Relaxed surfaces of MgHf3CN3 (Pm-3m)

Miller indices refer to the conventional cell with roughly a = 4.5 Å. A slab's termination, or an adsorbate's site, needn't be the most stable one. Unless it was free, the lattice is the bulk crystal's, which may come from another functional.

A (100) slab (3 C, 9 Hf, 3 Mg and 9 N atoms), relaxed in r2SCAN with the first 8 atoms held:
24
Lattice="4.52 0 0 0 4.52 0 0 0 26.3" pbc="T T F"
N 0 0 12.02
Hf 2.26 0 12.02
Hf 0 2.26 12.02
C 2.26 2.26 12.02
Mg 0 0 14.28
N 2.26 0 14.28
N 0 2.26 14.28
Hf 2.26 2.26 14.28
C 2.26 2.26 7.437
N 0 0 7.547
Hf 2.26 0 7.614
Hf 0 2.26 7.614
N 2.26 0 9.73
N 0 2.26 9.73
Mg 0 0 9.784
Hf 2.26 2.26 9.794
N 0 0 16.482
Hf 2.26 0 16.531
Hf 0 2.26 16.531
C 2.26 2.26 16.618
Mg 0 0 18.759
N 2.26 0 18.759
N 0 2.26 18.759
Hf 2.26 2.26 18.755
